Orthorhombic Ir2AlGaO8 from first principles

This crystal was modelled from IrGaO4 (I41md; itself a constructed crystal) by replacing 50% of the Ga by Al in an ordered pattern.

The geometry is from r2SCAN (our DFT code, 500 eV cutoff) under symmetry constraints. Values from the hybrid HSE06 (our DFT code), the machine-learned potential MACE-MPA-0 and the hybrid HISS (our DFT code) follow a separate relaxation.

Computing times, on virtual CPUs of a shared AMD EPYC server
Method | k-points | One run
r2SCAN (our DFT code) | 8×8×8 | 2.2 min on 1 CPU
r2SCAN (VASP) | 8×8×8 | not given
r2SCAN (our DFT code, second run) | 8×8×8 | 85 s on 1 CPU
TM (VASP) | 8×8×8 | not given
HISS (our DFT code) | 8×8×8 | 1.7 min on 8 CPUs
HSE06 (our DFT code) | 8×8×8 | 1.7 min on 8 CPUs
MACE-MPA-0 | n/a | under 1 s on 1 CPU
One run is the wall time to compute the 12-atom cell from scratch, at fixed geometry with those k-points, plus any analysis of its bands, orbitals and charges, which differs between methods.

HSE06 tends to make a metal's bands too wide and its moments too large, so a GGA is often nearer to measurement. HISS tends to make a metal's bands too wide and its moments too large, so a GGA is often nearer to measurement. HISS is a doubly range-separated hybrid on PBE, with exact exchange only at middle range. The density of states is a broadened average over interpolated bands, and can be 20% or more from the value at the Fermi level itself.

The crystal is orthorhombic (Imm2). Its primitive cell in extended XYZ format, in Å:
12
Lattice="-3.1483 3.1481 3.0264 3.1483 -3.1481 3.0264 3.1483 3.1481 -3.0264" pbc="T T T"
O 3.148 -1.932 2.917
O -1.27 3.148 1.457
O 3.148 1.932 2.917
O 1.27 3.148 1.457
O 0 1.221 2.993
O 1.907 0 1.444
O 3.148 1.927 -0.033
O 4.389 0 1.444
Al 0 0 4.533
Ga 0 3.148 0.008
Ir 0 0 1.42
Ir 0 3.148 2.947

At 0 K, MACE-MPA-0 finds no imaginary vibration at the zone centre.

Formation energy (eV/atom): r2SCAN gives −1.611, HSE06 gives −1.388, MACE-MPA-0 gives −1.556
Volume per atom (Å³): r2SCAN gives 10.00, HSE06 gives 9.91, MACE-MPA-0 gives 10.40, HISS gives 9.77
Bulk modulus (GPa): MACE-MPA-0 gives 186
Density of states within 0.4 eV of E_F (states/eV per atom): r2SCAN gives 0.32, HSE06 gives 0.16

It has no band gap in r2SCAN, and the states at the Fermi level are mainly O p and Ir d. It has none in HSE06 either.